Relaxed structures: P42/mnm SnO2(100) on Cmcm Ta3N5(001)

4 cells of SnO2(100) on 3 of Ta3N5(001), with [011] along [1-10]; the film is strained by +2.3% and −4.5% in the plane and +1.7% along its normal. The learned potential PET-MAD placed the film on the substrate, for up to three pairs of terminations. DFT then relaxed up to 6 Å on each side of the interface, with the rest of the substrate held and the rest of the film rigid, and the same atoms of each slab alone.

The strained slab of P42/mnm SnO2(100) alone (64 O and 32 Sn atoms), relaxed in r2SCAN+rVV10:
96
Lattice="-1.937 5.1202 0 -9.6851 -5.1202 0 0 0 32" pbc="T T F"
O -9.192 -3.254 6.516
O -7.255 -0.694 6.516
O -1.443 -0.694 6.516
O -5.318 1.866 6.516
Sn -9.649 -4.903 7.532
Sn -7.713 -2.343 7.532
Sn -5.776 0.217 7.532
Sn -3.838 2.777 7.532
O -5.81 -1.696 8.368
O -9.684 0.864 8.368
O -3.873 0.864 8.368
O -1.936 3.424 8.368
O -8.782 -1.668 9.107
O -6.845 0.893 9.107
O -1.034 0.892 9.107
O -4.908 3.453 9.107
Sn -10.557 -2.372 9.967
Sn -4.746 -2.372 9.967
Sn -8.62 0.189 9.967
Sn -2.809 0.189 9.967
O -6.489 -3.101 10.857
O -10.363 -0.541 10.857
O -4.552 -0.541 10.857
O -2.615 2.019 10.857
O -9.395 -3.105 11.483
O -7.458 -0.545 11.483
O -1.647 -0.545 11.483
O -5.521 2.015 11.483
Sn -9.594 -4.929 12.375
Sn -7.657 -2.369 12.375
Sn -5.72 0.191 12.375
Sn -3.783 2.751 12.375
O -5.937 -1.622 13.295
O -9.811 0.938 13.295
O -4 0.938 13.295
O -2.063 3.498 13.295
O -8.842 -1.625 13.873
O -6.905 0.936 13.873
O -1.094 0.936 13.873
O -4.968 3.496 13.873
Sn -10.563 -2.37 14.791
Sn -4.752 -2.37 14.791
Sn -8.626 0.19 14.791
Sn -2.814 0.19 14.791
O -6.472 -3.119 15.713
O -10.346 -0.559 15.713
O -4.535 -0.559 15.713
O -2.598 2.002 15.713
O -9.376 -3.117 16.288
O -7.439 -0.557 16.288
O -1.628 -0.557 16.288
O -5.502 2.003 16.288
Sn -9.594 -4.929 17.208
Sn -7.657 -2.369 17.208
Sn -5.72 0.191 17.208
Sn -3.783 2.751 17.208
O -5.937 -1.622 18.128
O -9.811 0.938 18.128
O -4 0.938 18.128
O -2.063 3.498 18.128
O -8.842 -1.625 18.706
O -6.905 0.936 18.706
O -1.094 0.936 18.706
O -4.968 3.496 18.706
Sn -10.563 -2.37 19.625
Sn -4.752 -2.37 19.625
Sn -8.626 0.19 19.625
Sn -2.814 0.19 19.625
O -6.487 -3.109 20.518
O -10.361 -0.548 20.518
O -4.55 -0.549 20.518
O -2.613 2.012 20.518
O -9.396 -3.106 21.146
O -7.459 -0.546 21.146
O -1.647 -0.546 21.146
O -5.522 2.014 21.146
Sn -9.589 -4.936 22.036
Sn -7.652 -2.376 22.036
Sn -5.715 0.184 22.036
Sn -3.778 2.744 22.036
O -5.88 -1.671 22.894
O -9.754 0.889 22.894
O -3.943 0.889 22.894
O -2.006 3.449 22.894
O -8.717 -1.7 23.635
O -6.78 0.86 23.635
O -0.969 0.86 23.635
O -4.843 3.421 23.635
Sn -10.611 -2.343 24.473
Sn -4.8 -2.343 24.473
Sn -8.674 0.217 24.473
Sn -2.863 0.217 24.473
O -6.27 -3.259 25.494
O -10.144 -0.699 25.494
O -4.333 -0.699 25.494
O -2.396 1.861 25.494
